Relaxed structures from a DFT study of an adatom of Pt on free-standing monolayer 2H-WSe2

They can include metastable forms and reference structures, such as a clean host or a free molecule. Learned potentials proposed many of the starting structures, and made any amorphous part.

A slab (PtSe72W36, charge +2), relaxed in r2SCAN+rVV10:
109
Lattice="19.7951 0 0 -9.8975 17.143 0 0 0 19" pbc="T T F"
Se 3.291 1.902 7.246
Se 6.594 1.909 7.21
Se 9.898 1.903 7.195
Se 13.201 1.909 7.21
Se 16.504 1.904 7.245
Se -1.649 4.752 7.227
Se 1.65 4.753 7.226
Se 4.947 4.751 7.209
Se 8.244 4.762 7.193
Se 11.551 4.763 7.193
Se 14.85 4.752 7.209
Se -3.294 7.62 7.192
Se 0.001 7.61 7.201
Se 3.295 7.619 7.193
Se 6.602 7.619 7.193
Se 9.899 7.613 7.192
Se 13.194 7.619 7.193
Se -4.948 10.476 7.194
Se -1.653 10.48 7.193
Se 1.655 10.481 7.193
Se 4.951 10.476 7.195
Se 8.251 10.479 7.208
Se 11.545 10.48 7.209
Se -6.614 13.347 7.236
Se -3.302 13.341 7.201
Se 0.001 13.334 7.196
Se 3.303 13.34 7.201
Se 6.615 13.348 7.237
Se 9.899 13.332 7.235
Se -4.964 16.194 7.234
Se -1.655 16.195 7.197
Se 1.656 16.195 7.197
Se 4.967 16.194 7.236
Se 0.001 1.861 7.326
Se -8.279 16.214 7.331
Se 8.279 16.212 7.331
W 3.325 0.022 8.936
W 6.608 0.005 8.878
W 13.189 0.005 8.878
W 16.474 0.027 8.937
W 1.673 2.879 8.928
W 4.953 2.855 8.893
W 8.256 2.863 8.866
W 11.541 2.864 8.866
W 14.841 2.855 8.893
W 18.124 2.876 8.927
W -3.308 5.731 8.874
W 0.001 5.72 8.886
W 3.309 5.729 8.874
W 6.599 5.717 8.864
W 9.897 5.707 8.86
W 13.198 5.716 8.864
W -4.946 8.568 8.859
W -1.646 8.576 8.862
W 1.648 8.578 8.862
W 4.947 8.567 8.86
W 8.254 8.566 8.864
W 11.543 8.567 8.863
W -6.589 11.415 8.876
W -3.302 11.433 8.864
W 0 11.425 8.859
W 3.304 11.432 8.864
W 6.592 11.415 8.876
W 9.897 11.42 8.891
W -4.936 14.278 8.891
W -1.646 14.29 8.865
W 1.648 14.291 8.865
W 4.936 14.277 8.891
W 8.274 14.254 8.931
W 11.525 14.255 8.931
W 0 17.139 8.862
W 9.895 17.136 9.026
Se 6.62 1.912 10.546
Se 9.899 1.902 10.531
Se 13.175 1.912 10.546
Se 4.959 4.775 10.543
Se 8.249 4.766 10.532
Se 11.547 4.767 10.532
Se 14.838 4.775 10.543
Se -3.298 7.636 10.535
Se 0.001 7.636 10.537
Se 3.299 7.635 10.535
Se 6.6 7.62 10.529
Se 9.899 7.608 10.531
Se 13.196 7.62 10.528
Se -4.938 10.463 10.535
Se -1.65 10.48 10.528
Se 1.651 10.481 10.529
Se 4.94 10.463 10.535
Se 8.24 10.456 10.543
Se 11.557 10.457 10.542
Se -3.28 13.326 10.543
Se 0.001 13.329 10.529
Se 3.281 13.325 10.544
Se -1.639 16.19 10.538
Se 1.639 16.191 10.538
Se 3.322 1.928 10.594
Se 16.473 1.93 10.596
Se -1.67 4.81 10.561
Se 1.671 4.811 10.562
Se -6.575 13.294 10.559
Se 6.577 13.294 10.559
Se 9.9 13.29 10.602
Se -4.898 16.183 10.565
Se 4.901 16.184 10.564
Se 0.001 2.099 10.659
Se -8.068 16.083 10.674
Se 8.067 16.081 10.676
Pt 9.894 17.119 11.808

A slab (PtSe72W36, charge +2, net moment 2 μB), relaxed in r2SCAN+rVV10:
109
Lattice="19.7951 0 0 -9.8975 17.143 0 0 0 19" pbc="T T F"
Se 3.296 1.903 7.241
Se 6.593 1.908 7.208
Se 9.898 1.906 7.193
Se 13.204 1.908 7.208
Se 16.5 1.903 7.241
Se -1.646 4.744 7.237
Se 1.647 4.744 7.236
Se 4.948 4.755 7.209
Se 8.248 4.762 7.19
Se 11.548 4.762 7.19
Se 14.848 4.756 7.209
Se -3.297 7.616 7.194
Se 0.001 7.61 7.201
Se 3.298 7.616 7.194
Se 6.599 7.619 7.193
Se 9.898 7.62 7.19
Se 13.196 7.619 7.193
Se -4.951 10.479 7.194
Se -1.651 10.475 7.194
Se 1.652 10.475 7.194
Se 4.952 10.479 7.194
Se 8.254 10.481 7.209
Se 11.542 10.481 7.209
Se -6.612 13.346 7.235
Se -3.306 13.338 7.2
Se 0.001 13.335 7.193
Se 3.307 13.338 7.2
Se 6.613 13.346 7.236
Se 9.898 13.338 7.242
Se -4.965 16.197 7.235
Se -1.652 16.191 7.193
Se 1.654 16.191 7.193
Se 4.966 16.197 7.236
Se 0.001 1.865 7.332
Se -8.282 16.211 7.331
Se 8.283 16.211 7.331
W 3.32 0.028 8.934
W 6.614 0.002 8.876
W 13.182 0.003 8.876
W 16.476 0.029 8.934
W 1.685 2.86 8.935
W 4.953 2.86 8.892
W 8.252 2.863 8.863
W 11.544 2.863 8.863
W 14.843 2.86 8.892
W 18.111 2.859 8.935
W 0.001 5.727 8.891
W 3.309 5.727 8.877
W 6.605 5.715 8.863
W 9.898 5.715 8.857
W 13.191 5.715 8.863
W 16.486 5.727 8.876
W -4.946 8.573 8.859
W -1.65 8.57 8.864
W 1.651 8.57 8.864
W 4.947 8.573 8.86
W 8.251 8.567 8.863
W 11.545 8.567 8.863
W -6.592 11.415 8.876
W -3.3 11.429 8.863
W 0.001 11.429 8.858
W 3.301 11.429 8.863
W 6.594 11.415 8.877
W 9.898 11.425 8.893
W -4.937 14.279 8.89
W -1.65 14.287 8.863
W 1.651 14.287 8.863
W 4.938 14.279 8.891
W 8.263 14.255 8.935
W 11.534 14.255 8.935
W 0.001 17.141 8.859
W 0.001 0.001 9.026
Se 6.62 1.909 10.543
Se 9.898 1.905 10.527
Se 13.176 1.91 10.543
Se 4.964 4.778 10.543
Se 8.254 4.765 10.53
Se 11.542 4.765 10.53
Se 14.832 4.778 10.543
Se -3.303 7.633 10.536
Se 0 7.639 10.543
Se 3.304 7.633 10.536
Se 6.599 7.619 10.528
Se 9.898 7.613 10.53
Se 13.197 7.62 10.527
Se -4.939 10.466 10.536
Se -1.647 10.478 10.527
Se 1.648 10.477 10.527
Se 4.94 10.466 10.536
Se 8.242 10.456 10.544
Se 11.554 10.456 10.543
Se -3.281 13.324 10.542
Se 0.001 13.332 10.527
Se 3.282 13.324 10.542
Se -1.635 16.188 10.535
Se 1.636 16.188 10.535
Se 3.334 1.924 10.602
Se 16.461 1.925 10.602
Se -1.671 4.806 10.561
Se 1.672 4.806 10.562
Se -6.57 13.293 10.562
Se 6.571 13.293 10.562
Se 9.898 13.294 10.602
Se -4.899 16.187 10.561
Se 4.9 16.188 10.561
Se 0 2.112 10.674
Se -8.068 16.088 10.671
Se 8.069 16.089 10.672
Pt 0.001 0.002 11.81

A slab (PtSe72W36), relaxed in r2SCAN+rVV10:
109
Lattice="19.7951 0 0 -9.8975 17.143 0 0 0 19" pbc="T T F"
Se 6.59 1.907 7.22
Se 9.898 1.907 7.205
Se 13.206 1.907 7.22
Se -1.647 4.749 7.237
Se 1.648 4.749 7.237
Se 4.947 4.754 7.22
Se 8.248 4.762 7.206
Se 11.549 4.761 7.206
Se 14.849 4.753 7.22
Se -3.299 7.616 7.205
Se 0.001 7.61 7.212
Se 3.3 7.616 7.205
Se 6.601 7.618 7.205
Se 9.898 7.62 7.206
Se 13.195 7.618 7.205
Se -4.951 10.478 7.205
Se -1.65 10.476 7.2
Se 1.651 10.476 7.2
Se 4.952 10.478 7.205
Se 8.255 10.482 7.22
Se 11.541 10.482 7.22
Se -6.608 13.342 7.237
Se -3.306 13.338 7.212
Se 0.001 13.334 7.2
Se 3.307 13.338 7.212
Se 6.609 13.342 7.237
Se -4.96 16.195 7.237
Se -1.651 16.192 7.205
Se 1.652 16.192 7.205
Se 4.962 16.195 7.237
Se 0.001 1.865 7.344
Se 3.29 1.899 7.257
Se 16.506 1.899 7.257
Se 9.898 13.345 7.258
Se -8.282 16.211 7.344
Se 8.283 16.211 7.344
W 3.331 0.011 8.938
W 6.61 0 8.882
W 9.898 0 8.868
W 13.186 0 8.882
W 16.466 0.011 8.938
W 1.675 2.878 8.938
W 4.953 2.859 8.901
W 8.251 2.859 8.874
W 11.545 2.859 8.874
W 14.844 2.859 8.901
W 18.121 2.878 8.938
W -3.304 5.724 8.882
W 0.001 5.721 8.895
W 3.305 5.724 8.882
W 6.602 5.716 8.874
W 9.898 5.714 8.87
W 13.195 5.715 8.874
W -4.948 8.571 8.868
W -1.65 8.574 8.869
W 1.651 8.574 8.869
W 4.95 8.571 8.868
W 8.249 8.569 8.874
W 11.548 8.569 8.874
W -6.592 11.419 8.882
W -3.297 11.427 8.869
W 0.001 11.429 8.864
W 3.298 11.426 8.869
W 6.593 11.419 8.882
W 9.898 11.425 8.902
W -4.942 14.282 8.895
W -1.646 14.285 8.869
W 1.647 14.285 8.869
W 4.944 14.282 8.895
W 8.242 14.254 8.938
W 11.554 14.254 8.938
W 0.001 0 9.046
Se 6.616 1.906 10.55
Se 9.898 1.904 10.536
Se 13.181 1.906 10.549
Se 4.959 4.776 10.55
Se 8.252 4.764 10.537
Se 11.544 4.764 10.537
Se 14.837 4.775 10.549
Se -3.302 7.632 10.539
Se 0.001 7.637 10.542
Se 3.303 7.632 10.539
Se 6.598 7.62 10.537
Se 9.898 7.615 10.537
Se 13.198 7.62 10.537
Se -4.938 10.467 10.539
Se -1.646 10.478 10.533
Se 1.647 10.478 10.533
Se 4.939 10.467 10.539
Se 8.242 10.461 10.55
Se 11.555 10.461 10.55
Se -3.283 13.325 10.542
Se 0.001 13.33 10.532
Se 3.284 13.325 10.542
Se -1.636 16.187 10.539
Se 1.637 16.187 10.539
Se 3.323 1.918 10.596
Se 16.473 1.918 10.597
Se -1.668 4.809 10.57
Se 1.669 4.809 10.57
Se -6.566 13.294 10.57
Se 6.567 13.294 10.57
Se 9.898 13.306 10.597
Se -4.898 16.183 10.57
Se 4.899 16.183 10.57
Se 0.001 2.112 10.679
Se -8.068 16.087 10.679
Se 8.069 16.087 10.679
Pt 0 0 11.8

A slab (PtSe72W36, charge +1, net moment 1 μB), relaxed in r2SCAN+rVV10:
109
Lattice="19.7951 0 0 -9.8975 17.143 0 0 0 19" pbc="T T F"
Se 6.593 1.908 7.215
Se 9.898 1.905 7.201
Se 13.203 1.908 7.215
Se -1.648 4.751 7.231
Se 1.649 4.752 7.23
Se 4.947 4.752 7.215
Se 8.246 4.761 7.199
Se 11.55 4.761 7.199
Se 14.849 4.752 7.214
Se -3.297 7.618 7.198
Se 0.001 7.611 7.206
Se 3.298 7.618 7.199
Se 6.601 7.618 7.199
Se 9.898 7.615 7.198
Se 13.195 7.618 7.199
Se -4.949 10.477 7.199
Se -1.651 10.479 7.197
Se 1.653 10.479 7.197
Se 4.951 10.477 7.2
Se 8.253 10.479 7.214
Se 11.544 10.48 7.214
Se -6.611 13.344 7.239
Se -3.304 13.34 7.208
Se 0.001 13.335 7.199
Se 3.306 13.34 7.208
Se 6.613 13.345 7.239
Se 9.898 13.336 7.244
Se -4.963 16.195 7.238
Se -1.653 16.193 7.203
Se 1.654 16.194 7.203
Se 4.965 16.196 7.239
Se 0.001 1.864 7.333
Se 3.292 1.9 7.252
Se 16.504 1.901 7.251
Se -8.28 16.211 7.337
Se 8.281 16.211 7.336
W 3.325 0.017 8.939
W 6.609 0.003 8.882
W 9.898 -0.002 8.867
W 13.187 0.004 8.882
W 16.473 0.02 8.939
W 1.675 2.879 8.932
W 4.954 2.857 8.898
W 8.253 2.861 8.871
W 11.543 2.861 8.87
W 14.842 2.857 8.897
W 18.121 2.878 8.931
W -3.306 5.727 8.877
W 0.001 5.72 8.89
W 3.307 5.727 8.878
W 6.601 5.716 8.869
W 9.898 5.711 8.865
W 13.195 5.716 8.869
W -4.947 8.57 8.863
W -1.649 8.575 8.865
W 1.65 8.576 8.865
W 4.948 8.569 8.864
W 8.252 8.566 8.868
W 11.545 8.566 8.868
W -6.591 11.415 8.879
W -3.3 11.43 8.867
W 0.001 11.428 8.862
W 3.301 11.429 8.867
W 6.593 11.415 8.879
W 9.898 11.422 8.896
W -4.939 14.281 8.894
W -1.646 14.287 8.869
W 1.648 14.288 8.869
W 4.94 14.28 8.895
W 8.263 14.253 8.935
W 11.534 14.253 8.934
W 9.897 17.139 9.031
Se 6.618 1.91 10.549
Se 9.898 1.904 10.535
Se 13.178 1.91 10.549
Se 4.959 4.776 10.546
Se 8.251 4.765 10.535
Se 11.545 4.766 10.535
Se 14.837 4.776 10.545
Se -3.3 7.634 10.536
Se 0.001 7.637 10.538
Se 3.301 7.633 10.537
Se 6.599 7.619 10.532
Se 9.898 7.611 10.534
Se 13.197 7.619 10.532
Se -4.938 10.464 10.537
Se -1.648 10.479 10.53
Se 1.649 10.479 10.53
Se 4.94 10.464 10.537
Se 8.241 10.456 10.546
Se 11.556 10.457 10.545
Se -3.282 13.325 10.544
Se 0.001 13.329 10.532
Se 3.283 13.325 10.544
Se -1.637 16.188 10.539
Se 1.638 16.189 10.539
Se 3.323 1.925 10.596
Se 16.473 1.926 10.596
Se -1.668 4.81 10.565
Se 1.669 4.81 10.566
Se -6.572 13.292 10.563
Se 6.574 13.292 10.563
Se 9.899 13.295 10.601
Se -4.898 16.184 10.568
Se 4.9 16.185 10.567
Se 0 2.105 10.663
Se -8.067 16.081 10.679
Se 8.068 16.081 10.679
Pt 9.897 17.128 11.803

A slab (PtSe72W36, charge +1, net moment 1 μB), relaxed in r2SCAN+rVV10:
109
Lattice="19.7951 0 0 -9.8975 17.143 0 0 0 19" pbc="T T F"
Se -1.649 4.777 6.944
Se 8.248 16.171 6.948
Se 0.019 1.899 6.987
Se 3.298 1.911 6.99
Se 6.598 1.906 6.983
Se 9.899 1.906 6.983
Se 13.199 1.912 6.99
Se 16.477 1.899 6.986
Se 1.66 4.761 6.971
Se 4.95 4.758 6.979
Se 8.248 4.758 6.977
Se 11.546 4.758 6.979
Se 14.837 4.761 6.97
Se -3.302 7.624 6.961
Se 0.003 7.624 6.961
Se 3.302 7.617 6.968
Se 6.599 7.612 6.969
Se 9.897 7.612 6.969
Se 13.194 7.617 6.968
Se -4.948 10.478 6.964
Se -1.649 10.482 6.963
Se 1.649 10.478 6.965
Se 4.947 10.471 6.964
Se 8.248 10.467 6.962
Se 11.55 10.47 6.964
Se -6.595 13.332 6.969
Se -3.299 13.339 6.971
Se 0.001 13.339 6.971
Se 3.296 13.332 6.969
Se 6.594 13.322 6.963
Se 9.903 13.322 6.963
Se -8.242 16.186 6.978
Se -4.951 16.197 6.982
Se -1.649 16.196 6.98
Se 1.653 16.197 6.983
Se 4.944 16.186 6.978
W 6.598 0.003 8.648
W 9.899 0.003 8.648
W -1.65 2.879 8.596
W 8.248 2.858 8.648
W -3.297 5.717 8.626
W -0.002 5.717 8.626
W 3.302 5.718 8.642
W 6.6 5.714 8.642
W 9.897 5.714 8.642
W 13.194 5.718 8.642
W -4.95 8.573 8.631
W -1.649 8.575 8.626
W 1.651 8.573 8.631
W 4.951 8.57 8.633
W 8.248 8.567 8.633
W 11.546 8.57 8.633
W -6.598 11.425 8.632
W -3.299 11.43 8.632
W 0 11.43 8.632
W 3.299 11.425 8.632
W 6.599 11.419 8.628
W 9.898 11.419 8.628
W -4.95 14.285 8.64
W -1.649 14.287 8.64
W 1.652 14.285 8.64
W 4.948 14.277 8.636
W 8.248 14.27 8.626
W 11.549 14.277 8.635
W 6.621 17.108 8.638
W 9.876 17.107 8.638
W 3.295 0.001 8.653
W 13.202 0.001 8.653
W 1.663 2.882 8.659
W 4.952 2.859 8.652
W 11.544 2.859 8.652
W 14.835 2.882 8.659
Se -0.028 1.869 10.282
Se 3.308 1.906 10.318
Se 6.603 1.905 10.316
Se 9.894 1.905 10.316
Se 13.189 1.907 10.318
Se 16.524 1.868 10.284
Se -1.649 4.771 10.284
Se 1.648 4.788 10.31
Se 4.951 4.769 10.312
Se 8.248 4.765 10.311
Se 11.545 4.769 10.312
Se 14.849 4.788 10.31
Se -3.297 7.624 10.292
Se -0.001 7.624 10.293
Se 3.3 7.628 10.301
Se 6.599 7.621 10.302
Se 9.897 7.621 10.302
Se 13.197 7.628 10.301
Se -4.947 10.476 10.298
Se -1.649 10.476 10.295
Se 1.649 10.476 10.298
Se 4.949 10.473 10.297
Se 8.248 10.471 10.296
Se 11.547 10.473 10.297
Se -6.598 13.325 10.302
Se -3.299 13.33 10.303
Se 0.001 13.33 10.303
Se 3.299 13.325 10.302
Se 6.599 13.317 10.295
Se 9.898 13.317 10.295
Se -8.251 16.173 10.307
Se -4.948 16.186 10.312
Se -1.649 16.187 10.311
Se 1.65 16.186 10.312
Se 4.953 16.173 10.307
Se 8.249 16.151 10.309
Pt 18.148 1.9 12.056

A slab (PtSe72W36, charge +1, net moment 1 μB), relaxed in HSE06:
109
Lattice="19.7233 0 0 -9.8616 17.0809 0 0 0 19" pbc="T T F"
Se 3.281 1.892 7.225
Se 6.568 1.899 7.191
Se 9.862 1.897 7.179
Se 13.155 1.899 7.191
Se 16.441 1.893 7.221
Se -1.642 4.735 7.202
Se 1.643 4.735 7.202
Se 4.929 4.735 7.189
Se 8.216 4.74 7.174
Se 11.506 4.741 7.173
Se 14.794 4.736 7.188
Se -3.286 7.591 7.172
Se 0.001 7.586 7.181
Se 3.287 7.59 7.173
Se 6.575 7.588 7.172
Se 9.862 7.585 7.169
Se 13.149 7.588 7.171
Se -4.931 10.44 7.173
Se -1.645 10.443 7.174
Se 1.646 10.443 7.175
Se 4.932 10.44 7.175
Se 8.222 10.436 7.185
Se 11.502 10.436 7.184
Se -6.589 13.295 7.216
Se -3.295 13.293 7.187
Se 0.001 13.29 7.179
Se 3.297 13.293 7.187
Se 6.591 13.296 7.218
Se 9.862 13.28 7.204
Se -4.95 16.14 7.219
Se -1.648 16.134 7.183
Se 1.649 16.134 7.183
Se 4.952 16.141 7.221
Se 0 1.856 7.304
Se -8.253 16.152 7.308
Se 8.253 16.152 7.307
W 9.862 -0.001 8.842
W 8.221 2.848 8.843
W 11.503 2.849 8.843
W -3.292 5.706 8.847
W 3.292 5.705 8.848
W 6.578 5.693 8.839
W 9.862 5.689 8.834
W 13.146 5.693 8.838
W -4.93 8.54 8.833
W -1.645 8.544 8.836
W 1.646 8.544 8.837
W 4.931 8.539 8.834
W 8.221 8.531 8.836
W 11.503 8.531 8.836
W -3.289 11.388 8.84
W 0 11.389 8.837
W 3.29 11.389 8.841
W 6.572 11.369 8.849
W 13.153 11.369 8.848
W -1.643 14.236 8.845
W 1.645 14.236 8.845
W 3.301 0.02 8.914
W 6.583 0.004 8.857
W 13.14 0.005 8.857
W 16.426 0.027 8.914
W 4.936 2.847 8.868
W 14.788 2.847 8.867
W 1.671 2.87 8.898
W 18.05 2.867 8.897
W 0.001 5.699 8.858
W 9.862 11.378 8.861
W -4.925 14.231 8.869
W 4.926 14.231 8.87
W 8.252 14.198 8.903
W 11.476 14.197 8.901
W 9.859 17.072 8.998
Se 6.592 1.904 10.519
Se 9.862 1.899 10.504
Se 13.131 1.905 10.518
Se 8.221 4.747 10.502
Se 11.502 4.748 10.502
Se -1.661 4.791 10.529
Se 1.661 4.792 10.531
Se 4.941 4.76 10.512
Se 14.783 4.761 10.511
Se -3.29 7.605 10.503
Se 0 7.608 10.504
Se 3.29 7.605 10.503
Se 6.575 7.59 10.498
Se 9.862 7.582 10.499
Se 13.149 7.59 10.497
Se -4.923 10.426 10.505
Se -1.642 10.44 10.499
Se 1.643 10.44 10.5
Se 4.924 10.426 10.506
Se 8.213 10.413 10.51
Se 11.512 10.413 10.509
Se -6.557 13.241 10.527
Se 6.559 13.241 10.527
Se -3.274 13.276 10.515
Se 0.001 13.282 10.503
Se 3.275 13.276 10.516
Se -4.887 16.128 10.538
Se -1.633 16.13 10.511
Se 1.633 16.131 10.511
Se 4.889 16.131 10.536
Se 3.312 1.924 10.564
Se 16.411 1.927 10.565
Se -0.002 2.084 10.605
Se 9.864 13.233 10.571
Se -8.057 16.015 10.64
Se 8.055 16.017 10.644
Pt 9.858 17.052 11.831

A slab (PtSe72W36, charge +2), relaxed in HSE06:
109
Lattice="19.7233 0 0 -9.8616 17.0809 0 0 0 19" pbc="T T F"
Se 3.278 1.891 7.231
Se 6.568 1.901 7.191
Se 9.864 1.895 7.177
Se 13.15 1.899 7.191
Se 16.439 1.899 7.22
Se -1.641 4.726 7.215
Se 1.643 4.734 7.207
Se 4.932 4.733 7.19
Se 8.214 4.74 7.175
Se 11.505 4.747 7.174
Se 14.798 4.736 7.192
Se -3.284 7.592 7.174
Se 0.005 7.581 7.184
Se 3.285 7.585 7.178
Se 6.576 7.591 7.176
Se 9.866 7.586 7.174
Se 13.147 7.588 7.177
Se -4.927 10.438 7.175
Se -1.646 10.435 7.176
Se 1.647 10.441 7.176
Se 4.936 10.436 7.178
Se 8.222 10.436 7.19
Se 11.503 10.443 7.192
Se -6.589 13.294 7.216
Se -3.293 13.292 7.185
Se 0.005 13.284 7.178
Se 3.291 13.286 7.183
Se 6.59 13.299 7.222
Se 9.866 13.283 7.218
Se -4.94 16.133 7.208
Se -1.649 16.13 7.18
Se 1.646 16.135 7.179
Se 4.952 16.136 7.222
Se 0.006 1.848 7.315
Se 8.25 16.149 7.313
Se -8.257 16.159 7.317
W 8.225 2.845 8.844
W 11.501 2.855 8.844
W 6.578 5.697 8.843
W 9.857 5.689 8.838
W 13.148 5.691 8.843
W -4.93 8.539 8.839
W -1.64 8.537 8.842
W 1.646 8.545 8.842
W 4.927 8.536 8.839
W 8.226 8.529 8.843
W 11.504 8.537 8.842
W -3.287 11.389 8.842
W -0.003 11.384 8.839
W 3.293 11.385 8.844
W -1.637 14.231 8.844
W 1.646 14.238 8.845
W -0.004 17.077 8.841
W 3.323 0.007 8.91
W 6.584 0.003 8.856
W 13.138 0.002 8.856
W 16.422 0.041 8.913
W 4.933 2.846 8.871
W 14.784 2.843 8.87
W 18.056 2.849 8.907
W 1.67 2.872 8.909
W -3.293 5.712 8.854
W 0.002 5.698 8.866
W 3.297 5.698 8.854
W -6.56 11.369 8.854
W 6.573 11.374 8.855
W 9.857 11.379 8.869
W -4.925 14.231 8.868
W 4.912 14.221 8.871
W 8.249 14.197 8.912
W 11.493 14.208 8.907
W 9.842 17.069 9.018
Se 6.593 1.902 10.52
Se 9.864 1.895 10.506
Se 13.125 1.901 10.52
Se 8.219 4.744 10.507
Se -1.663 4.785 10.533
Se 1.664 4.793 10.542
Se 4.946 4.756 10.519
Se 11.501 4.751 10.507
Se 14.785 4.758 10.516
Se -3.289 7.608 10.512
Se 0.004 7.607 10.514
Se 3.289 7.6 10.51
Se 6.575 7.592 10.505
Se 9.866 7.581 10.507
Se 13.149 7.589 10.503
Se -4.916 10.425 10.512
Se -1.643 10.436 10.504
Se 1.643 10.441 10.504
Se 4.926 10.423 10.511
Se 8.211 10.413 10.519
Se 11.515 10.421 10.516
Se -6.55 13.245 10.534
Se 6.552 13.246 10.533
Se -3.271 13.278 10.515
Se 0.004 13.279 10.505
Se 3.268 13.271 10.522
Se -4.879 16.122 10.543
Se -1.634 16.126 10.512
Se 1.63 16.131 10.512
Se 4.888 16.128 10.533
Se 3.315 1.913 10.565
Se 16.406 1.926 10.574
Se 0.002 2.085 10.633
Se 9.871 13.241 10.575
Se -8.056 16.037 10.633
Se 8.035 16.023 10.649
Pt 9.826 17.06 11.826

A slab (PtSe72W36, charge -1, net moment 1 μB), relaxed in r2SCAN+rVV10:
109
Lattice="19.7951 0 0 -9.8975 17.143 0 0 0 19" pbc="T T F"
Se 6.591 1.905 7.142
Se 9.898 1.905 7.133
Se 13.205 1.905 7.142
Se 4.945 4.756 7.142
Se 8.247 4.761 7.133
Se 11.549 4.761 7.133
Se 14.851 4.756 7.142
Se -3.297 7.617 7.134
Se 0.001 7.612 7.139
Se 3.298 7.617 7.134
Se 6.599 7.619 7.133
Se 9.898 7.621 7.133
Se 13.197 7.619 7.133
Se -4.95 10.479 7.134
Se -1.649 10.476 7.131
Se 1.65 10.476 7.131
Se 4.951 10.479 7.134
Se 8.252 10.483 7.142
Se 11.544 10.483 7.142
Se -3.305 13.337 7.138
Se 0 13.334 7.131
Se 3.306 13.337 7.138
Se -1.652 16.191 7.134
Se 1.653 16.191 7.134
Se 0 1.863 7.241
Se 3.289 1.899 7.173
Se 16.507 1.899 7.173
Se -1.646 4.749 7.156
Se 1.647 4.749 7.156
Se -6.608 13.343 7.156
Se 6.609 13.343 7.156
Se 9.898 13.346 7.173
Se -8.284 16.212 7.241
Se -4.961 16.195 7.156
Se 4.962 16.195 7.156
Se 8.285 16.212 7.241
W 3.316 0.001 8.847
W 6.606 0 8.806
W 9.898 -0.002 8.796
W 13.19 -0.001 8.806
W 16.48 0.002 8.847
W -1.659 2.871 8.847
W 1.659 2.871 8.847
W 4.953 2.86 8.816
W 8.249 2.857 8.799
W 11.547 2.857 8.799
W 14.843 2.86 8.815
W -3.302 5.721 8.806
W 0.001 5.719 8.816
W 3.302 5.721 8.806
W 6.599 5.715 8.799
W 9.898 5.714 8.796
W 13.197 5.715 8.799
W -4.947 8.572 8.796
W -1.649 8.574 8.798
W 1.65 8.574 8.798
W 4.948 8.572 8.796
W 8.248 8.571 8.799
W 11.548 8.571 8.799
W -6.594 11.423 8.806
W -3.297 11.428 8.798
W 0.001 11.429 8.795
W 3.298 11.428 8.798
W 6.595 11.423 8.806
W 9.898 11.424 8.816
W -8.24 14.271 8.847
W -4.945 14.284 8.816
W -1.647 14.285 8.798
W 1.648 14.285 8.798
W 4.946 14.284 8.816
W 8.241 14.271 8.847
W 0.001 0 8.953
Se 3.315 1.914 10.507
Se 6.608 1.906 10.471
Se 9.898 1.904 10.462
Se 13.188 1.906 10.471
Se 16.481 1.914 10.507
Se -1.66 4.792 10.489
Se 1.661 4.792 10.489
Se 4.955 4.769 10.471
Se 8.25 4.763 10.461
Se 11.546 4.763 10.461
Se 14.841 4.769 10.471
Se -3.3 7.627 10.465
Se 0 7.63 10.468
Se 3.301 7.627 10.465
Se 6.598 7.62 10.462
Se 9.898 7.617 10.461
Se 13.198 7.62 10.462
Se -4.942 10.471 10.465
Se -1.647 10.478 10.461
Se 1.648 10.478 10.461
Se 4.943 10.471 10.465
Se 8.245 10.468 10.471
Se 11.551 10.468 10.471
Se -6.577 13.309 10.489
Se -3.289 13.328 10.468
Se 0 13.331 10.461
Se 3.29 13.328 10.468
Se 6.578 13.309 10.489
Se 9.898 13.316 10.507
Se -4.917 16.185 10.489
Se -1.641 16.188 10.465
Se 1.642 16.188 10.465
Se 4.918 16.185 10.489
Se 0 2.05 10.604
Se -8.122 16.118 10.604
Se 8.123 16.118 10.604
Pt 0 0.001 11.869
